Relaxed crystal structures

Ge2B2As4O13 (Pba2), relaxed in HSE06:
{"group": "Pba2", "cell": {"a": 16.502, "b": 9.683, "c": 4.641}, "sites": [["Ge", "4c", -0.0188, 0.159, 0.037], ["As", "4c", 0.0667, 0.3265, 0.5489], ["As", "4c", 0.3209, 0.1744, 0.9451], ["B", "4c", 0.225, 0.2334, 0.4735], ["O", "2a", 0, 0, 0.1963], ["O", "4c", 0.8793, 0.1715, 0.9329], ["O", "4c", -0.0036, 0.3013, 0.2658], ["O", "4c", 0.0457, 0.1723, 0.7393], ["O", "4c", 0.1514, 0.2621, 0.3535], ["O", "4c", 0.235, 0.2465, 0.7665], ["O", "4c", 0.2889, 0.1907, 0.3096]]}

GeB2As4O11 (C2), relaxed in HSE06:
{"group": "C2", "cell": {"a": 13.559, "b": 4.582, "c": 10.324, "beta": 117.68}, "sites": [["Ge", "2a", 0, 0.0002, 0], ["As", "4c", 0.2598, 0.2045, 0.1115], ["As", "4c", 0.1147, 0.7358, 0.3135], ["B", "4c", 0.0509, 0.2583, 0.4252], ["O", "4c", 0.1193, 0.217, 0.0833], ["O", "4c", -0.0046, 0.7906, 0.1399], ["O", "4c", 0.2354, 0.3319, 0.9343], ["O", "4c", 0.0388, 0.5481, 0.3894], ["O", "4c", 0.1165, 0.0875, 0.3874], ["O", "2b", 0, 0.1413, 0.5]]}

GeSiB2As4O13 (P21), relaxed in HSE06:
{"group": "P2_1", "cell": {"a": 9.476, "b": 16.555, "c": 4.625, "beta": 88.6}, "sites": [["Ge", "2a", 0.895, 0.9525, 0.1078], ["Si", "2a", 0.5855, -0.0048, 0.4137], ["As", "2a", 0.0732, 0.0331, 0.6103], ["As", "2a", 0.9462, 0.2902, 0.0084], ["As", "2a", 0.4183, 0.9138, 0.9127], ["As", "2a", 0.5665, 0.6577, 0.4869], ["B", "2a", 0.0007, 0.1939, 0.5345], ["B", "2a", 0.5033, 0.752, 0.9613], ["O", "2a", 0.7344, -0.0256, 0.2641], ["O", "2a", 0.8987, 0.8503, 1.0093], ["O", "2a", 0.0429, 0.9642, 0.3265], ["O", "2a", 0.9132, 0.0157, 0.8067], ["O", "2a", 0.0144, 0.1189, 0.4154], ["O", "2a", 0.017, 0.2035, 0.8275], ["O", "2a", 0.9713, 0.2601, 0.3718], ["O", "2a", 0.579, 0.0909, 0.494], ["O", "2a", 0.4509, 0.9781, 0.2074], ["O", "2a", 0.57, 0.9397, 0.7031], ["O", "2a", 0.4866, 0.8263, 0.083], ["O", "2a", 0.4866, 0.7417, 0.6687], ["O", "2a", 0.5368, 0.6862, 0.1234]]}

GeB2As4O11 (C2), relaxed in HSE06:
{"group": "C2", "cell": {"a": 43.7, "b": 4.608, "c": 8.965, "beta": 93.69}, "sites": [["Ge", "4c", 0.0101, 0.6497, 0.175], ["As", "4c", 0.2346, 0.9456, 0.0914], ["As", "4c", 0.1333, 0.4058, -0.0723], ["As", "4c", 0.0756, 0.8298, 0.3216], ["As", "4c", 0.9787, 0.1586, 0.3529], ["B", "4c", 0.1719, 0.8792, -0.0427], ["B", "4c", 0.1051, 0.3083, 0.209], ["O", "4c", 0.2418, 0.5762, 0.0493], ["O", "4c", 0.1995, 0.0088, -0.0142], ["O", "4c", 0.1693, 0.5825, -0.043], ["O", "4c", 0.146, 0.0407, -0.0789], ["O", "4c", 0.1248, 0.4347, 0.1179], ["O", "4c", 0.1012, 0.0128, 0.2078], ["O", "4c", 0.0899, 0.4706, 0.31], ["O", "4c", 0.0463, 0.804, 0.174], ["O", "4c", 0.0113, 0.3661, 0.3054], ["O", "4c", 0.9802, -0.1143, 0.2163], ["O", "2a", 0, 0.502, 0], ["O", "2b", 0, -0.0304, 0.5]]}

GeSiB2As4O13 (P1), relaxed in HSE06:
{"group": "P1", "cell": {"a": 9.849, "b": 9.765, "c": 4.623, "alpha": 90.31, "beta": 88.61, "gamma": 67.13}, "sites": [["Ge", "1a", 0.8383, 0.1168, 0.0338], ["Si", "1a", 0.1232, 0.8318, 0.0306], ["As", "1a", 0.7787, 0.3547, 0.5617], ["As", "1a", 0.1424, 0.5149, 0.9319], ["As", "1a", 0.3505, 0.7774, 0.5401], ["As", "1a", 0.5184, 0.1408, 0.9438], ["B", "1a", 0.003, 0.4554, 0.4683], ["B", "1a", 0.45, 0.0067, 0.4754], ["O", "1a", -0.0091, 0.9757, 0.17], ["O", "1a", 0.7124, 0.0421, 0.9188], ["O", "1a", 0.7337, 0.2569, 0.2819], ["O", "1a", 0.8985, 0.1975, 0.7471], ["O", "1a", 0.9169, 0.3888, 0.3555], ["O", "1a", 0.9987, 0.4795, 0.7624], ["O", "1a", 0.0959, 0.4961, 0.2992], ["O", "1a", 0.0578, 0.711, 0.9208], ["O", "1a", 0.2484, 0.7431, 0.2609], ["O", "1a", 0.198, 0.8869, 0.7621], ["O", "1a", 0.3812, 0.9232, 0.3594], ["O", "1a", 0.474, 1.0014, 0.7678], ["O", "1a", 0.4928, 0.099, 0.31]]}

BaGeAs2O6 (R-3), relaxed in HSE06:
{"group": "R-3", "cell": {"a": 5.061, "c": 19.484}, "sites": [["Ba", "3a", 0, 0, 0], ["Ge", "3b", 0, 0, 0.5], ["As", "6c", 0, 0, 0.2544], ["O", "18f", 0.2973, 0.9525, 0.2234]]}

BaGeAs2O6 (P-3m1), relaxed in HSE06:
{"group": "P-3m1", "cell": {"a": 5.406, "c": 6.659}, "sites": [["Ba", "1a", 0, 0, 0], ["Ge", "1b", 0, 0, 0.5], ["As", "2d", "1/3", "2/3", 0.4581], ["O", "6i", 0.1651, 0.8349, 0.3278]]}

GeSiB2As4O13 (P1), relaxed in HSE06:
{"group": "P1", "cell": {"a": 9.622, "b": 7.989, "c": 6.857, "alpha": 116.93, "beta": 120.54, "gamma": 90.83}, "sites": [["Ge", "1a", 0.0636, 0.1265, 0.1948], ["Si", "1a", 0.1854, 0.456, 0.7887], ["B", "1a", 0.55, 0.0558, 0.13], ["B", "1a", 0.6802, 0.477, -0.1037], ["As", "1a", -0.0119, 0.4178, 0.0021], ["As", "1a", 0.557, 0.416, 0.1509], ["As", "1a", 0.3264, 0.893, 0.2203], ["As", "1a", 0.8229, 0.9131, 0.2718], ["O", "1a", 0.935, 0.182, -0.0454], ["O", "1a", 0.9562, 0.9312, 0.1674], ["O", "1a", 0.2228, 1.0605, 0.153], ["O", "1a", 0.4666, 0.1755, 0.0562], ["O", "1a", 0.4934, 0.9443, 0.1938], ["O", "1a", 0.6949, 1.0427, 0.1388], ["O", "1a", 0.6808, 0.6686, 0], ["O", "1a", 0.5789, 0.3427, -0.1181], ["O", "1a", 0.7768, 0.4112, -0.2003], ["O", "1a", 0.187, 0.6834, -0.1148], ["O", "1a", 0.0246, 0.3361, -0.2504], ["O", "1a", 0.3619, 0.4636, 0.0243], ["O", "1a", 0.1594, 0.3476, 0.5046]]}

GeSb4SiO7(BO3)2 (P1), relaxed in HSE06:
{"group": "P1", "cell": {"a": 10.338, "b": 10.126, "c": 4.816, "alpha": 90.65, "beta": 89.05, "gamma": 67.93}, "sites": [["Ge", "1a", 0.8461, 0.1071, 0.0301], ["Si", "1a", 0.1157, 0.8392, 0.0304], ["Sb", "1a", 0.7794, 0.3531, 0.5657], ["Sb", "1a", 0.1434, 0.5171, 0.9282], ["Sb", "1a", 0.3472, 0.7788, 0.5496], ["Sb", "1a", 0.5258, 0.1413, 0.9444], ["B", "1a", 0.0011, 0.4566, 0.4657], ["B", "1a", 0.4539, 0.0046, 0.4777], ["O", "1a", 0.9909, 0.9757, 0.1682], ["O", "1a", 0.726, 0.034, 0.9194], ["O", "1a", 0.7441, 0.2425, 0.2631], ["O", "1a", 0.9017, 0.187, 0.7576], ["O", "1a", 0.9224, 0.3903, 0.3474], ["O", "1a", 0.9918, 0.4795, 0.749], ["O", "1a", 0.0914, 0.4987, 0.3147], ["O", "1a", 0.0536, 0.7226, 0.9187], ["O", "1a", 0.2346, 0.7532, 0.2506], ["O", "1a", 0.1881, 0.8936, 0.7775], ["O", "1a", 0.3831, 0.9303, 0.3577], ["O", "1a", 0.477, -0.0065, 0.7586], ["O", "1a", 0.5003, 0.0929, 0.329]]}

Hf2GeO6 (P42/mnm), relaxed in HSE06:
{"group": "P4_2/mnm", "cell": {"a": 4.695, "c": 9.333}, "sites": [["Ge", "2a", 0, 0, 0], ["Hf", "4e", 0, 0, 0.3337], ["O", "4f", 0.2905, 0.2905, 0], ["O", "8j", 0.3125, 0.3125, 0.3462]]}

GeSiB2As4O13 (P1), relaxed in HSE06:
{"group": "P1", "cell": {"a": 10.106, "b": 9.908, "c": 4.623, "alpha": 75.44, "beta": 104.48, "gamma": 69.36}, "sites": [["Ge", "1a", 0.8352, 0.1306, 0.8782], ["Si", "1a", 0.1306, 0.8346, 0.4723], ["As", "1a", 0.7634, 0.3785, 0.2214], ["As", "1a", 0.1425, 0.5139, 0.7458], ["As", "1a", 0.3653, 0.7639, 0.1206], ["As", "1a", 0.5169, 0.1408, 0.5856], ["B", "1a", -0.0033, 0.4648, 0.222], ["B", "1a", 0.4605, -0.002, 0.1025], ["O", "1a", 0.0025, 0.9924, 0.1852], ["O", "1a", 0.7194, 0.0438, 0.7524], ["O", "1a", 0.719, 0.2815, -0.0339], ["O", "1a", 0.8891, 0.2103, 0.5716], ["O", "1a", 0.9054, 0.4061, 0.0859], ["O", "1a", 0.992, 0.4903, 0.4991], ["O", "1a", 0.0959, 0.4953, 0.0951], ["O", "1a", 0.0565, 0.7196, 0.593], ["O", "1a", 0.2665, 0.7325, 0.3755], ["O", "1a", 0.2035, 0.8832, 0.7618], ["O", "1a", 0.3949, 0.9129, 0.2328], ["O", "1a", 0.484, -0.007, 0.824], ["O", "1a", 0.5006, 0.0924, 0.2377]]}

GeSiB2As4O13 (P1), relaxed in r2SCAN0:
{"group": "P1", "cell": {"a": 10.708, "b": 8.516, "c": 4.608, "alpha": 73.28, "beta": 105.54, "gamma": 66.22}, "sites": [["Ge", "1a", 0.8006, 0.1819, 0.8054], ["Si", "1a", 0.1211, 0.8622, 0.4414], ["As", "1a", 0.7181, 0.4784, 0.0864], ["As", "1a", 0.1492, 0.4729, 0.7763], ["As", "1a", 0.3505, 0.747, 0.1102], ["As", "1a", 0.5224, 0.1435, 0.5865], ["B", "1a", 0.9919, 0.4648, 0.208], ["B", "1a", 0.4808, 0.9734, 0.1264], ["O", "1a", -0.018, 1.0513, 0.1175], ["O", "1a", 0.7194, 0.041, 0.8106], ["O", "1a", 0.6699, 0.3918, 0.7966], ["O", "1a", 0.819, 0.2511, 0.4351], ["O", "1a", 0.873, 0.4669, 0.0057], ["O", "1a", 0.9962, 0.4767, 0.5001], ["O", "1a", 0.1086, 0.4484, 0.1268], ["O", "1a", 0.0667, 0.7229, 0.6104], ["O", "1a", 0.2509, 0.7349, 0.3516], ["O", "1a", 0.1946, 0.9223, 0.7157], ["O", "1a", 0.4007, 0.8998, 0.2328], ["O", "1a", 0.5035, 0.9661, 0.8504], ["O", "1a", 0.539, 0.0564, 0.2869]]}
